Relaxed point defects in HfNb5C6 (C2/m)

Each is one defect in a periodic cell, named by the atoms that it adds and removes. Nearby atoms may have rearranged, and its site needn't be the most stable one. Unless it was free, the lattice is the bulk crystal's, which may come from another functional.

S in place of one C atom (C35Hf6Nb30S), relaxed in r2SCAN:
72
Lattice="3.6906 0 -10.4022 -4.5848 -4.7781 -10.4132 -9.1695 0 -20.8264" pbc="T T T"
C -10.054 -4.77 -37.737
Nb -9.049 -3.301 -36.28
Nb -7.299 -3.163 -33.82
C -9.158 -3.18 -32.559
C -6.393 -1.603 -32.553
C -6.376 -4.77 -32.516
Nb -8.243 -1.596 -31.163
C -7.328 -3.151 -29.959
Nb -6.476 -4.587 -28.719
Nb -11.926 -4.742 -28.632
Nb -9.179 -3.203 -28.632
Nb -6.375 -1.601 -28.631
C -8.223 -4.773 -27.322
C -11 -3.176 -27.338
C -5.482 -3.166 -27.336
C -8.242 -1.603 -27.343
Nb -7.326 -3.188 -26.018
Nb -4.586 -1.603 -26.021
Hf -4.504 -4.679 -25.941
C -6.411 -4.775 -24.721
C -9.152 -3.166 -24.707
C -3.629 -3.154 -24.68
C -6.403 -1.597 -24.715
C -3.635 -0.03 -24.692
Nb -2.701 -1.576 -23.452
Nb -5.518 -3.165 -23.403
Nb -8.209 -1.575 -23.441
Nb -5.508 -0.027 -23.401
C -4.556 -4.769 -22.13
C -7.331 -3.172 -22.136
C -1.817 -3.178 -22.125
C -4.576 -1.604 -22.128
C -7.313 0 -22.121
Nb -9.141 -3.171 -20.881
Nb -3.671 -3.172 -20.871
Hf -9.154 -0.015 -20.853
Hf -6.403 -4.77 -20.846
Nb -6.417 -1.585 -20.771
Hf -3.66 -0.003 -20.84
Nb -0.898 -1.6 -20.75
C -8.259 -4.774 -19.521
C -5.487 -3.168 -19.51
C -8.24 -1.597 -19.507
C -2.725 -1.595 -19.502
C -5.503 -0.002 -19.523
Nb -1.929 -3.357 -18.339
Nb -4.586 -4.76 -18.216
Nb -7.322 -3.195 -18.225
Nb -4.532 -1.594 -18.221
S -0.917 -1.624 -16.95
C -6.397 -4.774 -16.917
C -3.656 -3.177 -16.928
C -6.422 -1.603 -16.935
Hf -2.732 -4.767 -15.615
Nb -5.48 -3.187 -15.616
Hf -5.488 -0.001 -15.623
Nb -2.893 -1.584 -15.467
C -1.806 -3.173 -14.291
C -4.617 -1.594 -14.268
C 0.948 -1.594 -14.283
Nb -3.668 -3.179 -12.992
Nb -0.887 -1.585 -13.026
Nb -3.661 -0.009 -12.993
Nb 1.862 -0.018 -12.997
C -2.746 -1.6 -11.723
Nb -1.83 -3.192 -10.464
C -3.663 -3.175 -9.094
C -0.87 -1.596 -9.137
C 1.829 -0.032 -9.148
Nb -2.548 -1.587 -7.906
Nb -0.923 -1.595 -5.203
C -0.002 -0.003 -3.901
